Relaxed structures: Pm-3m Ni3Ge(100) on Pnma HfSi(210)

4 cells of Ni3Ge(100) on 1 of HfSi(210), with [011] along [001]; the film is strained by +4.7% and +2.1% in the plane and −3.5% along its normal. The learned potential PET-MAD placed the film on the substrate, for up to three pairs of terminations. DFT then relaxed up to 6 Å on each side of the interface, with the rest of the substrate held and the rest of the film rigid, and the same atoms of each slab alone.

The interface (16 Ge, 20 Hf, 48 Ni and 20 Si atoms), relaxed in r2SCAN+rVV10:
104
Lattice="5.2181 0 0 0 10.1757 0 0 0 38.4" pbc="T T F"
Si 0.746 1.975 6.95
Si 1.861 7.062 6.95
Hf 1.977 4.423 7.367
Hf 0.631 9.511 7.364
Si 4.539 3.779 7.694
Si 3.287 8.866 7.692
Hf 3.273 1.397 7.83
Hf 4.551 6.487 7.83
Si 0.672 4.719 9.628
Si 1.933 9.806 9.627
Hf 0.642 2.029 9.752
Hf 1.966 7.115 9.753
Hf 3.24 4.082 10.27
Hf 4.585 9.172 10.267
Si 3.332 1.397 10.469
Si 4.494 6.486 10.47
Si 1.883 2.333 12.141
Si 0.726 7.421 12.141
Hf 0.654 4.73 12.302
Hf 1.955 9.818 12.302
Hf 4.564 1.721 12.812
Hf 3.263 6.809 12.812
Si 3.335 4.119 12.973
Si 4.492 9.207 12.973
Si 0.826 0.006 14.693
Si 1.785 5.094 14.694
Hf 2.014 2.443 14.94
Hf 0.597 7.531 14.939
Si 4.662 1.832 15.405
Hf 4.447 4.568 15.38
Si 3.167 6.92 15.405
Hf 3.382 9.656 15.38
Hf 1.552 5.024 17.391
Hf 1.06 10.113 17.39
Hf 3.832 2.389 17.713
Hf 4.003 7.477 17.712
Si 4.106 4.92 18.228
Si 3.727 10.008 18.228
Si 1.281 2.45 18.281
Si 1.336 7.539 18.28
Ni 2.531 1.118 19.7
Ni 5.164 1.122 19.658
Ni 0.044 3.682 19.727
Ni 2.637 3.711 19.698
Ni 0.086 6.206 19.699
Ni 2.671 6.21 19.658
Ni 2.572 8.769 19.728
Ni 5.198 8.799 19.697
Ni 1.305 2.39 21.414
Ge 3.907 2.401 21.366
Ge 1.339 4.956 21.411
Ni 3.928 4.966 21.413
Ni 1.311 7.478 21.414
Ge 3.929 7.489 21.366
Ge 1.278 10.043 21.411
Ni 3.909 10.053 21.414
Ni 0 1.138 23.092
Ni 2.616 1.132 23.09
Ni 0 3.676 23.075
Ni 2.616 3.671 23.077
Ni 0.001 6.22 23.091
Ni 2.617 6.226 23.092
Ni 0.002 8.759 23.078
Ni 2.617 8.763 23.074
Ni 1.309 2.405 24.78
Ge 3.918 2.405 24.78
Ge 1.309 4.949 24.78
Ni 3.918 4.949 24.78
Ni 1.309 7.493 24.78
Ge 3.918 7.493 24.78
Ge 1.309 10.037 24.78
Ni 3.918 10.037 24.78
Ni 0.004 1.133 26.48
Ni 2.613 1.133 26.48
Ni 0.004 3.677 26.48
Ni 2.613 3.677 26.48
Ni 0.004 6.221 26.48
Ni 2.613 6.221 26.48
Ni 0.004 8.765 26.48
Ni 2.613 8.765 26.48
Ge 3.92 2.404 28.149
Ge 1.311 4.947 28.149
Ge 3.92 7.491 28.149
Ge 1.311 10.035 28.149
Ni 1.308 2.406 28.173
Ni 3.917 4.95 28.173
Ni 1.308 7.494 28.173
Ni 3.917 10.038 28.173
Ni 0.006 1.132 29.869
Ni 2.612 1.133 29.868
Ni 0.003 3.676 29.868
Ni 2.615 3.676 29.869
Ni 0.006 6.22 29.869
Ni 2.612 6.22 29.868
Ni 0.003 8.764 29.868
Ni 2.615 8.764 29.869
Ni 1.312 2.406 31.508
Ge 3.919 2.403 31.506
Ge 1.31 4.947 31.506
Ni 3.921 4.95 31.508
Ni 1.312 7.494 31.508
Ge 3.919 7.491 31.506
Ge 1.31 10.035 31.506
Ni 3.921 10.037 31.508

The strained slab of Pm-3m Ni3Ge(100) alone (16 Ge and 48 Ni atoms), relaxed in r2SCAN+rVV10:
64
Lattice="5.2181 0 0 0 10.1757 0 0 0 25.6" pbc="T T F"
Ni 0.008 1.121 6.962
Ni 2.617 1.122 6.962
Ni 0.008 3.666 6.962
Ni 2.617 3.665 6.962
Ni 0.008 6.209 6.962
Ni 2.617 6.21 6.962
Ni 0.008 8.753 6.962
Ni 2.617 8.753 6.962
Ge 3.921 2.393 8.499
Ge 1.312 4.937 8.499
Ge 3.921 7.481 8.499
Ge 1.312 10.025 8.499
Ni 1.312 2.393 8.566
Ni 3.921 4.937 8.566
Ni 1.312 7.481 8.566
Ni 3.921 10.025 8.566
Ni 0.007 1.121 10.226
Ni 2.616 1.121 10.226
Ni 0.007 3.665 10.226
Ni 2.616 3.665 10.226
Ni 0.007 6.209 10.226
Ni 2.616 6.209 10.226
Ni 0.007 8.753 10.226
Ni 2.616 8.753 10.226
Ni 1.312 2.393 11.912
Ge 3.921 2.393 11.912
Ge 1.312 4.937 11.912
Ni 3.921 4.937 11.912
Ni 1.312 7.481 11.912
Ge 3.921 7.481 11.912
Ge 1.312 10.025 11.912
Ni 3.921 10.025 11.912
Ni 0.007 1.121 13.612
Ni 2.616 1.121 13.612
Ni 0.007 3.665 13.612
Ni 2.616 3.665 13.612
Ni 0.007 6.209 13.612
Ni 2.616 6.209 13.612
Ni 0.007 8.753 13.612
Ni 2.616 8.753 13.612
Ni 1.311 2.394 15.304
Ge 3.923 2.392 15.28
Ge 1.314 4.936 15.28
Ni 3.92 4.938 15.304
Ni 1.311 7.482 15.304
Ge 3.923 7.48 15.28
Ge 1.314 10.024 15.28
Ni 3.92 10.026 15.304
Ni 0.009 1.12 17.001
Ni 2.615 1.121 16.999
Ni 0.006 3.665 16.999
Ni 2.618 3.664 17.001
Ni 0.009 6.208 17.001
Ni 2.615 6.209 16.999
Ni 0.006 8.752 16.999
Ni 2.618 8.752 17.001
Ni 1.315 2.394 18.639
Ge 3.922 2.391 18.637
Ge 1.313 4.935 18.637
Ni 3.924 4.938 18.639
Ni 1.315 7.482 18.639
Ge 3.922 7.479 18.637
Ge 1.313 10.023 18.637
Ni 3.924 10.026 18.639
